Relaxed surfaces of ReTl7P8O16F16 (C2/m)

Miller indices refer to the conventional cell with roughly a = 15.1 Å, b = 12.4 Å, c = 8.2 Å, beta = 90.8°. A slab's termination, or an adsorbate's site, needn't be the most stable one. Unless it was free, the lattice is the bulk crystal's, which may come from another functional.

A (22-1) slab (48 F, 48 O, 24 P, 3 Re and 21 Tl atoms, net moment 16 μB), relaxed in r2SCAN+rVV10 with the first 60 atoms held:
144
Lattice="9.7889 0 0 1.7052 19.0658 0 0 0 27.5474" pbc="T T F"
O 1.696 8.355 11.421
O 6.625 8.418 11.46
O 2.602 17.971 11.455
O 7.518 17.964 11.466
Tl 4.015 1.127 11.693
Tl 8.91 1.127 11.693
Tl 4.868 10.66 11.693
Tl 9.762 10.66 11.693
O 7.134 3.349 11.931
O 2.218 3.357 11.92
O 3.111 12.903 11.927
O 8.04 12.965 11.966
F 1.258 6.295 12.73
F 6.115 6.332 12.697
P 2.017 7.671 12.696
P 6.915 7.687 12.713
F 2.109 15.866 12.664
F 6.928 15.874 12.651
P 2.889 17.229 12.703
P 7.774 17.197 12.707
O 3.405 7.446 13.156
O 8.292 7.413 13.183
O 9.14 16.865 13.176
O 4.267 16.967 13.177
F 1.895 0.989 13.664
F 6.801 0.988 13.697
F 2.72 10.544 13.657
F 7.643 10.537 13.671
Tl 4.007 4.681 13.774
Tl 8.901 4.681 13.774
Tl 4.859 14.214 13.774
Re 9.754 14.214 13.774
F 1.213 8.374 13.85
F 6.119 8.373 13.884
F 2.075 17.89 13.876
F 6.998 17.883 13.89
O 4.608 1.916 14.391
O 9.511 1.948 14.364
O 5.452 11.46 14.37
O 10.367 11.562 14.372
P 1.098 1.675 14.834
F 6.756 3.066 14.818
P 1.945 11.23 14.841
P 6.829 11.198 14.844
P 5.997 1.691 14.852
F 1.898 3.029 14.85
F 2.79 12.553 14.897
F 7.61 12.562 14.884
O 0.879 6.012 15.616
O 5.795 6.005 15.627
O 1.678 15.462 15.582
O 6.607 15.525 15.621
Tl 3.998 8.234 15.854
Tl 8.892 8.234 15.854
Tl 4.85 17.767 15.854
Tl 9.745 17.767 15.854
O 1.388 0.944 16.088
O 6.317 1.006 16.127
O 2.201 10.463 16.081
O 7.117 10.456 16.092
O 7.626 10.984 7.121
O 2.065 1.098 7.282
O 6.965 1.059 7.282
O 2.802 10.867 7.312
F 8.019 8.575 7.559
Tl 5.537 12.278 7.596
Tl 10.568 12.427 7.554
P 8.285 10.035 8.045
F 2.786 8.516 8.173
P 3.251 9.987 8.41
O 9.717 10.196 8.401
F 2.72 18.261 8.541
P 1.909 0.505 8.594
P 6.818 0.472 8.598
F 7.601 18.242 8.553
O 4.686 9.968 8.811
Tl 5.666 7.157 9.293
F 7.465 9.96 9.38
O 3.072 0.125 9.478
O 7.98 0.074 9.472
F 5.892 1.348 9.533
F 0.966 1.368 9.521
F 2.886 3.528 9.535
F 8.294 12.635 9.509
F 3.425 12.773 9.461
F 7.928 3.454 9.593
F 2.413 10.281 9.699
Re 10.049 7.033 9.861
Tl 10.248 16.842 10.028
Tl 5.375 16.9 9.967
O 5.815 4.676 10.114
O 0.974 4.928 10.255
O 10.905 12.994 10.264
F 7.713 14.769 10.277
O 6.01 12.956 10.354
F 2.809 14.824 10.364
P 2.516 13.303 10.635
P 7.067 4.149 10.682
P 2.212 4.24 10.725
P 7.427 13.272 10.656
F 3.267 5.391 10.947
F 8.022 5.415 10.917
O 8.887 14.379 16.088
O 3.909 14.426 16.421
P 7.595 14.964 16.558
P 2.519 14.909 16.663
P 1.286 5.287 16.84
F 0.439 3.964 16.928
P 6.402 5.658 16.929
F 6.284 4.131 17.199
O 2.7 5.019 17.182
O 7.763 6.123 17.299
Tl 9.287 11.821 17.258
Tl 4.439 12.058 17.281
F 1.763 13.692 17.354
F 6.906 13.84 17.44
Re 7.677 1.147 17.656
F 1.668 8.39 17.738
F 7.938 15.963 17.69
F 2.532 15.865 17.875
O 4.148 0.351 18.112
F 0.641 5.975 18.109
F 5.427 6.118 18.08
F 6.469 8.757 18.073
Tl 2.406 2.076 18.23
O 5.395 16.916 18.412
O 9.287 9.077 18.671
O 4.127 8.665 18.823
F 2.81 18.528 18.76
O 10.302 17.518 18.934
P 0.933 8.903 19.026
P 5.893 18.184 18.966
O 9.027 0.998 19.142
F 1.596 10.308 19.14
P 5.519 8.841 19.314
P 11.165 18.61 19.371
F 7.346 18.045 19.508
F 5.748 10.347 19.657
Tl 3.246 6.416 19.88
Tl 8.289 6.78 19.906
O 1.321 8.047 20.169
F 5.189 18.523 20.321
O 6.06 7.984 20.39
F 1.758 18.55 20.864

A (010) slab (32 F, 32 O, 16 P, 2 Re and 14 Tl atoms, net moment 12 μB), relaxed in r2SCAN+rVV10 with the first 64 atoms held:
96
Lattice="8.2353 0 0 0.0419 15.0239 0 0 0 29.6217" pbc="T T F"
Tl 0 0 11.673
Tl 4.118 0 11.673
F 7.358 2.75 11.673
F 4.998 2.761 11.673
P 2.076 3.695 11.673
P 6.183 3.796 11.673
F 0.881 4.716 11.673
F 3.241 4.753 11.673
Re 0.021 7.512 11.673
Tl 4.139 7.512 11.673
F 5.036 10.271 11.673
F 7.396 10.308 11.673
P 2.094 11.228 11.673
P 6.201 11.329 11.673
F 0.919 12.274 11.673
F 3.279 12.263 11.673
O 2.087 2.985 12.971
O 6.185 4.504 12.972
O 2.092 10.52 12.972
O 6.191 12.039 12.971
O 6.16 0.779 13.536
O 2.008 6.79 13.487
O 6.269 8.234 13.487
O 2.117 14.245 13.536
P 6.195 0.041 14.819
F 0.871 1.008 14.751
F 3.231 0.985 14.841
Tl 0.01 3.756 14.811
Tl 4.128 3.756 14.811
F 5.025 6.527 14.781
P 2.061 7.471 14.803
P 6.216 7.553 14.803
F 3.252 8.497 14.781
Tl 0.031 11.268 14.811
Tl 4.149 11.268 14.811
F 5.046 14.039 14.841
F 7.406 14.016 14.751
P 2.082 14.983 14.819
F 7.385 6.504 14.87
F 0.892 8.519 14.87
O 6.248 0.722 16.135
O 2.096 6.733 16.085
O 6.181 8.291 16.085
O 2.029 14.302 16.135
O 2.071 3.008 16.649
O 6.206 12.016 16.649
O 6.17 4.527 16.651
O 2.107 10.497 16.651
Re 0 0 17.949
Tl 4.118 0 17.949
F 5.015 2.759 17.949
F 7.375 2.796 17.949
P 2.073 3.716 17.949
P 6.18 3.817 17.949
F 0.898 4.762 17.949
F 3.258 4.751 17.949
Tl 0.021 7.512 17.949
Tl 4.139 7.512 17.949
F 5.019 10.273 17.949
F 7.379 10.262 17.949
P 2.097 11.207 17.949
P 6.204 11.308 17.949
F 0.902 12.228 17.949
F 3.262 12.265 17.949
F 1.78 7.091 7.322
O 6.766 8.617 7.763
F 5.182 6.739 8.03
F 7.447 6.262 8.274
F 3.173 8.58 8.498
P 6.476 7.435 8.594
Tl 8.208 10.532 8.621
Tl 3.987 4.235 8.754
P 2.108 7.487 8.785
O 0.924 8.137 9.409
O 2.75 6.339 9.476
O 6.322 7.553 10.078
O 2.147 2.953 10.395
O 6.119 4.473 10.366
O 2.077 10.543 10.376
O 6.238 12.072 10.4
O 2.056 3.031 19.246
O 6.217 4.56 19.222
O 2.168 10.465 19.227
O 6.14 11.984 19.256
O 6.301 0.041 19.544
O 2.771 13.851 20.146
O 0.903 0.625 20.213
P 2.129 14.999 20.837
Tl 4.008 11.747 20.868
Tl 8.187 3.02 21.001
P 6.497 14.947 21.028
F 3.152 1.068 21.123
F 7.468 13.774 21.348
F 5.203 14.251 21.592
O 6.745 1.105 21.859
F 1.801 14.603 22.3

A (22-1) slab (48 F, 48 O, 24 P, 3 Re and 21 Tl atoms, net moment 16 μB), relaxed in r2SCAN+rVV10 with the first 76 atoms held:
144
Lattice="9.7889 0 0 1.7052 19.0658 0 0 0 29.3971" pbc="T T F"
Tl 4.015 1.127 11.659
Tl 8.91 1.127 11.659
Tl 4.868 10.66 11.659
Tl 9.762 10.66 11.659
O 7.134 3.349 11.897
O 2.218 3.357 11.886
O 3.111 12.903 11.892
O 8.04 12.965 11.931
F 2.109 15.866 12.629
F 6.928 15.874 12.616
F 1.258 6.295 12.695
F 6.115 6.332 12.663
P 2.017 7.671 12.661
P 6.915 7.687 12.679
P 2.889 17.229 12.669
P 7.774 17.197 12.672
O 3.405 7.446 13.122
O 8.292 7.413 13.148
O 9.14 16.865 13.141
O 4.267 16.967 13.142
F 1.895 0.989 13.629
F 2.72 10.544 13.623
F 7.643 10.537 13.636
F 6.801 0.988 13.663
Tl 4.007 4.681 13.739
Tl 8.901 4.681 13.739
Tl 4.859 14.214 13.739
Re 9.754 14.214 13.739
F 1.213 8.374 13.815
F 6.119 8.373 13.849
F 2.075 17.89 13.842
F 6.998 17.883 13.855
O 9.511 1.948 14.33
O 5.452 11.46 14.336
O 10.367 11.562 14.337
O 4.608 1.916 14.357
P 1.098 1.675 14.799
P 5.997 1.691 14.817
F 1.898 3.029 14.815
F 6.756 3.066 14.783
P 1.945 11.23 14.806
P 6.829 11.198 14.809
F 7.61 12.562 14.849
F 2.79 12.553 14.862
O 1.678 15.462 15.547
O 0.879 6.012 15.582
O 5.795 6.005 15.593
O 6.607 15.525 15.586
Tl 3.998 8.234 15.82
Tl 8.892 8.234 15.82
Tl 4.85 17.767 15.82
Tl 9.745 17.767 15.82
O 2.201 10.463 16.046
O 1.388 0.944 16.053
O 6.317 1.006 16.092
O 7.117 10.456 16.057
F 0.386 3.907 16.79
F 5.206 3.915 16.777
P 6.051 5.238 16.833
P 1.167 5.27 16.83
F 6.097 13.439 16.824
P 1.999 14.777 16.822
P 6.898 14.794 16.84
F 1.24 13.402 16.856
O 7.417 4.906 17.302
O 2.544 5.008 17.303
O 8.274 14.52 17.309
O 3.388 14.552 17.282
F 1.877 8.095 17.79
F 6.783 8.095 17.824
F 7.626 17.644 17.797
F 2.703 17.651 17.784
Tl 3.136 2.255 17.9
Re 8.031 2.255 17.9
Tl 3.989 11.788 17.9
Tl 8.883 11.788 17.9
O 6.781 0.335 7.026
O 2.647 11.318 7.125
O 7.717 11.037 7.227
Tl 5.728 12.469 7.174
F 3.099 8.888 7.318
Tl 10.352 12.611 7.569
P 3.36 10.292 7.921
F 8.018 8.735 8.115
O 4.818 10.435 8.183
P 8.219 10.239 8.376
P 8.392 18.97 8.408
F 7.863 17.451 8.473
O 9.601 10.508 8.865
F 5.426 0.531 9.124
F 2.659 10.111 9.308
F 7.931 13.023 9.436
O 9.528 19.006 9.388
F 6.509 3.167 9.512
F 2.746 3.744 9.474
Tl 4.337 6.701 9.481
Re 1.315 6.863 9.463
F 3.607 12.8 9.469
F 7.253 10.415 9.594
Tl 10.534 16.772 9.838
F 0.928 2.395 10.006
O 1.267 13.327 10.114
Tl 5.511 16.643 10.111
F 7.206 5.266 10.331
O 0.696 4.83 10.398
F 3.166 14.899 10.395
P 1.637 3.695 10.564
P 2.671 13.404 10.574
O 6.072 14.096 10.648
F 8.358 15.025 10.559
P 6.391 4.029 10.806
P 7.501 13.715 10.775
O 4.966 4.397 11.011
O 1.672 8.366 11.394
O 2.617 17.949 11.398
O 7.476 17.934 11.423
O 6.602 8.461 11.463
O 8.98 0.357 17.721
F 5.273 5.897 18.034
F 10.128 5.909 18.006
F 6.082 15.453 17.99
F 10.963 15.455 17.953
O 5.586 18.936 18.078
O 4.58 9.118 18.358
O 9.462 8.852 18.648
P 1.804 18.609 18.669
F 6.042 0.673 18.942
P 5.896 8.785 18.943
P 6.778 18.46 18.853
F 1.206 0.569 19.077
P 1.074 8.574 19.054
F 6.708 10.124 19.082
F 1.798 9.937 19.288
O 8.371 3.468 19.57
O 11.004 17.919 19.795
Tl 3.003 5.655 19.922
O 1.122 3.716 19.96
Tl 8.22 6.607 20.005
O 6.715 17.802 20.142
O 1.369 7.635 20.161
O 6.066 7.986 20.172
P 9.585 3.345 20.476
F 9.57 1.935 21.086
F 9.222 4.179 21.732

A (221) slab (48 F, 48 O, 24 P, 3 Re and 21 Tl atoms, net moment 14 μB), relaxed in r2SCAN+rVV10 with the first 50 atoms held:
144
Lattice="9.7889 0 0 -1.7756 19.0955 0 0 0 26.6147" pbc="T T F"
O 7.435 5.653 11.046
F 6.773 2.556 11.414
F 1.916 2.566 11.463
F 1.067 12.15 11.493
F 5.887 12.143 11.48
Tl 3.145 8.43 11.573
Tl 8.04 8.43 11.573
Tl 2.257 17.977 11.573
Tl 7.152 17.977 11.573
F 0.403 4.717 11.666
F 5.223 4.71 11.652
F -0.483 14.304 11.731
F 4.375 14.294 11.683
O 8.644 11.206 12.1
O 4.626 1.62 12.208
O 9.528 1.612 12.167
O 3.729 11.155 12.188
P 1.116 1.887 12.635
P 6.014 1.911 12.63
F 0.997 10.085 12.637
F 5.921 10.093 12.65
P 5.106 11.439 12.649
P 0.222 11.452 12.619
F 1.912 0.531 12.66
F 6.818 0.56 12.677
O -0.027 7.062 13.448
O 4.902 7.127 13.413
O -0.861 16.681 13.393
O 4.055 16.687 13.405
Tl 3.154 4.874 13.65
Re 8.049 4.874 13.65
Tl 2.266 14.422 13.65
Tl 7.161 14.422 13.65
O 1.406 2.622 13.887
O 6.335 2.686 13.852
O 0.478 12.157 13.895
O 5.394 12.163 13.907
F -0.51 9.188 14.623
F 4.396 9.218 14.64
P 0.294 7.838 14.67
P 5.192 7.861 14.664
P -0.574 17.405 14.651
P 4.311 17.392 14.681
F -1.388 18.751 14.65
F 3.535 18.759 14.663
O 1.682 8.129 15.092
O 6.569 8.136 15.133
O 0.804 17.689 15.112
O 5.677 17.638 15.2
F 5.015 14.541 15.569
F -1.042 13.548 6.639
F 1.487 9.617 6.825
F 6.044 10.272 6.902
F 4.433 3.253 7.107
Tl 6.689 3.504 7.206
F 1.185 0.221 7.29
F 6.182 0.462 7.456
F 1.442 12.702 7.45
Tl 2.659 4.899 7.577
Re -0.386 12.177 7.819
F 5.136 17.366 7.912
Tl 2.529 15.413 7.986
Tl 7.257 15.352 7.964
F 0.291 17.257 8
F 0.298 8.141 8.228
P 1.201 9.389 8.328
P 6.596 10.441 8.338
O 7.495 11.649 8.308
F 7.506 9.181 8.401
F 1.822 2.855 8.482
P -0.623 18.415 8.561
P 4.358 18.525 8.645
O 7.801 17.858 8.725
O 0.335 10.529 8.812
O 2.955 18.043 8.789
O 2.434 9.102 9.072
O 0.161 4.988 9.221
O 4.664 14.338 9.22
Tl 3.863 1.893 9.343
O 5.845 4.653 9.256
O 5.528 10.35 9.336
O -0.428 14.138 9.258
Tl 9.403 2.35 9.378
Tl 3.354 11.858 9.605
O 1.826 0.012 9.682
O 5.124 19.062 9.779
P 0.932 5.479 10.377
O 2.41 5.521 10.432
F 5.329 6.757 10.429
P 0.169 14.836 10.428
P 6.064 5.38 10.517
P 5.108 14.983 10.484
F -0.432 16.274 10.482
O 1.64 14.945 10.583
F 4.386 16.366 10.585
F 0.422 6.927 10.744
O 6.539 15.178 10.788
O 8.663 4.131 15.336
Tl 2.884 1.286 15.827
F 1.099 5.051 15.77
F 4.387 7.176 15.826
Tl 2.188 11.046 15.837
Tl 7.209 10.955 15.814
F -1.333 16.675 15.805
F 3.453 16.717 15.807
F 6.049 4.98 15.856
F -0.499 7.184 15.855
Tl 7.998 0.938 16.138
O 3.743 4.123 16.137
O 7.665 13.698 16.212
P -0.118 4.381 16.464
O 2.813 13.945 16.512
F 0.484 2.987 16.727
P 4.962 4.492 16.887
P 4.227 14.136 16.857
O -0.01 10.835 17.125
F 5.719 3.08 17.218
F 4.908 12.778 17.159
P 8.207 14.122 17.52
F -0.027 14.163 17.457
O -0.349 18.991 17.531
O 5.018 0.415 17.709
O 9.24 5.064 17.67
O 3.266 9.521 17.806
O 5.87 9.705 17.838
Tl 1.198 17.036 17.75
Tl 2.081 7.226 17.865
Tl 7.218 7.306 17.931
O 4.671 15.097 17.922
O 7.042 18.35 17.946
Re 5.951 16.728 17.983
O 5.014 5.325 18.087
O 7.768 15.399 18.16
O -0.06 8.575 18.411
P -0.196 10.079 18.417
P 4.555 9.709 18.57
F 8.023 12.979 18.551
P 5.381 1.415 18.712
P -1.37 18.853 18.696
F -0.089 1.296 18.84
F 4.153 2.203 19.188
F 4.435 11.068 19.362
O 6.586 1.642 19.474
F 0.829 10.657 19.469

A (310) slab (48 F, 48 O, 24 P, 3 Re and 21 Tl atoms, net moment 16 μB), relaxed in r2SCAN+rVV10 with the first 64 atoms held:
144
Lattice="8.2353 0 0 0.0209 20.2723 0 0 0 28.5405" pbc="T T F"
F 0.892 6.016 11.74
F 3.252 6.091 11.685
F 0.902 16.19 11.673
F 3.262 16.204 11.708
O 2.096 0.764 11.911
Tl 0.021 2.784 11.945
Tl 4.139 2.784 11.945
O 2.092 10.935 11.931
Tl 0.031 12.92 11.945
Tl 4.149 12.92 11.945
O 6.181 4.803 11.978
O 6.206 14.904 11.958
F 7.406 19.823 12.15
F 5.036 9.635 12.181
F 7.396 9.649 12.216
F 5.046 19.748 12.204
O 2.092 8.521 12.895
O 2.029 18.644 12.927
P 2.094 9.99 13.07
P 2.082 20.118 13.072
P 6.237 20.149 13.149
P 6.201 10.028 13.164
O 6.191 11.497 13.342
O 6.181 1.341 13.359
F 3.252 0.206 14.033
F 0.892 0.297 14.021
F 0.919 10.378 14.042
F 3.279 10.373 14.031
O 2.107 5.096 14.236
Tl 0.031 7.09 14.27
Tl 4.149 7.09 14.27
O 6.191 9.085 14.305
O 2.029 15.273 14.272
Re 0.042 17.226 14.27
Tl 4.16 17.226 14.27
O 6.29 19.179 14.269
F 5.019 3.807 14.509
F 7.379 3.803 14.499
F 7.406 13.883 14.519
F 5.046 13.975 14.507
O 2.107 2.684 15.198
O 2.117 12.839 15.182
P 2.097 4.153 15.377
P 2.082 14.304 15.392
P 6.204 4.19 15.47
P 6.237 14.334 15.468
O 6.206 5.66 15.646
O 6.29 15.809 15.613
F 0.902 4.531 16.325
F 3.273 14.704 16.337
F 3.262 4.545 16.359
F 0.913 14.629 16.391
Tl 0.031 1.261 16.596
Tl 4.149 1.261 16.596
O 6.206 3.245 16.609
O 2.117 9.377 16.563
Tl 0.042 11.397 16.596
Tl 4.16 11.397 16.596
O 6.202 13.416 16.629
O 2.113 19.548 16.583
F 7.406 8.164 16.801
F 5.057 18.249 16.833
F 5.046 8.089 16.855
F 7.417 18.262 16.867
Tl 7.741 14.185 7.219
O 2.08 2.274 7.375
F 4.445 11.082 7.486
O 1.284 12.372 7.514
F 6.789 11.047 7.563
F 5.049 2.36 7.866
F 7.363 2.371 7.886
Tl 3.164 14.457 7.981
O 5.638 13.15 8.095
O 1.623 9.882 8.292
O 2.141 20.102 8.311
P 5.599 11.672 8.358
P 2.095 1.328 8.472
O 6.208 0.285 8.577
P 1.477 11.324 8.559
P 6.201 1.777 8.72
Re 0.219 7.913 8.903
F 2.685 11.818 9.423
F 0.913 1.58 9.5
F 3.265 1.616 9.503
Tl 0.061 19.045 9.5
Tl 4.188 19.065 9.508
F 0.324 11.523 9.603
O 2.123 16.837 9.577
O 1.988 6.824 9.713
Tl 4.438 8.483 9.672
O 5.536 11.149 9.731
F 7.395 5.062 9.821
F 5.046 5.247 9.794
F 7.377 15.362 9.812
F 5.049 15.505 9.834
O 6.188 2.356 10.089
O 2.098 4.299 10.414
O 2.121 14.426 10.424
P 6.245 5.601 10.736
P 2.056 5.722 10.743
P 2.096 15.895 10.713
O 6.352 7.093 10.772
P 6.242 15.856 10.825
O 6.321 17.313 10.972
O 2.614 7.027 17.587
P 2.295 8.449 17.705
O 1.99 17.214 17.738
P 6.236 8.522 17.766
P 6.219 18.608 17.83
P 2.067 18.701 17.8
O 6.235 10.009 17.921
O 6.201 20.053 18.084
O 1.113 2.798 18.578
F 1.077 8.647 18.7
F 3.366 9.156 18.675
F 3.275 19.071 18.732
F 0.93 19.213 18.745
O 7.551 4.671 18.794
Tl 8.137 15.669 18.812
Re 5.812 3.674 18.864
O 1.718 13.303 18.88
O 6.195 17.549 18.88
O 6.286 7.706 18.997
F 4.691 12.548 19.024
Tl 4.169 15.849 18.96
O 4.225 2.421 19.102
F 7.068 12.367 19.178
P 0.575 3.97 19.278
F 1.601 5.122 19.361
Tl 4.261 5.956 19.901
P 5.84 12.75 20.084
P 1.738 12.651 20.201
F 2.589 1.177 20.413
O 1.732 11.162 20.35
O 5.921 14.183 20.403
P 3.646 2.293 20.516
Tl 7.502 9.627 20.568
F 0.353 3.69 20.783
O 5.69 11.641 21.068
F 0.592 13.222 21.099
F 2.938 13.197 21.051
O 3.179 3.5 21.195
F 4.711 1.53 21.346
Tl 3.721 9.869 21.277

A (110) slab (32 F, 32 O, 16 P, 2 Re and 14 Tl atoms, net moment 11.2 μB), relaxed in r2SCAN+rVV10 with the first 68 atoms held:
96
Lattice="8.2353 0 0 0.0209 9.7889 0 0 0 36.7534" pbc="T T F"
O 2.008 0.023 12.088
O 2.092 4.882 12.091
F 5.036 3.857 12.928
F 5.046 8.781 12.913
O 6.269 1.131 13.015
F 7.396 3.886 12.952
F 7.406 8.706 12.967
O 6.191 6.047 13.065
P 2.094 4.592 13.542
P 2.082 9.491 13.535
P 6.201 4.669 13.606
P 6.237 9.554 13.587
O 2.117 8.102 14.046
O 2.092 3.216 14.085
F 3.252 0.503 14.176
F 0.919 5.395 14.212
F 3.279 5.386 14.205
F 0.892 0.463 14.259
O 6.202 9.298 15.045
O 6.191 4.382 15.058
Tl 0.031 2.611 15.975
Tl 4.149 2.611 15.975
Tl 0.042 7.505 15.975
Tl 4.16 7.505 15.975
O 2.107 0.839 16.893
O 2.117 5.712 16.906
F 7.406 4.758 17.692
F 5.04 9.624 17.746
F 7.4 9.615 17.739
F 5.046 4.718 17.775
O 6.206 2.005 17.866
O 6.202 6.908 17.905
P 2.097 0.552 18.345
P 6.204 0.629 18.409
P 2.082 5.456 18.364
P 6.237 5.519 18.416
O 2.029 4.09 18.936
O 2.128 8.963 18.886
F 0.902 1.335 18.999
F 3.262 1.364 19.023
F 3.273 6.229 19.038
F 0.913 6.304 18.984
O 6.206 0.339 19.86
O 6.29 5.198 19.863
Re 0.042 3.481 20.792
Tl 4.16 3.481 20.792
Tl 0.052 8.375 20.792
Tl 4.17 8.375 20.792
O 2.029 1.763 21.721
O 2.113 6.623 21.723
F 5.046 0.732 22.546
F 7.406 0.657 22.6
O 6.29 2.872 22.647
F 5.057 5.598 22.561
F 7.417 5.626 22.585
O 6.212 7.787 22.698
P 2.082 1.442 23.168
P 6.237 1.505 23.22
P 2.115 6.332 23.175
P 6.222 6.41 23.239
O 2.117 0.053 23.679
O 2.113 4.956 23.718
F 3.273 2.244 23.809
F 0.94 7.135 23.845
F 3.3 7.126 23.838
F 0.913 2.204 23.892
O 6.202 1.249 24.678
O 6.212 6.122 24.691
O 2.034 2.843 7.354
F 2.359 8.263 7.464
F 7.207 3.565 7.774
F 5.436 2.239 8.55
P 2.205 3.285 8.721
F 3.464 4.214 8.908
P 2.175 8.382 8.984
P 6.673 3.008 9.094
F 1.127 4.359 9.143
F 3.491 9.162 9.336
O 1.006 9.252 9.28
O 7.603 1.924 9.567
O 2.253 7.046 9.625
O 2.273 2.334 9.896
O 6.263 4.063 10.038
Re 0.654 1.053 10.836
Tl 4.325 6.08 10.884
Tl 0.063 6.221 10.965
Tl 4.438 1.685 11.233
Tl 7.329 3.765 25.439
Tl 6.346 8.729 25.894
Tl 3.467 5.507 26.117
Tl 2.366 9.073 26.07
O 4.964 3.504 26.549
O 3.166 1.639 26.709
P 4.341 2.339 27.249
F 5.489 1.328 27.583
F 4.036 2.803 28.709
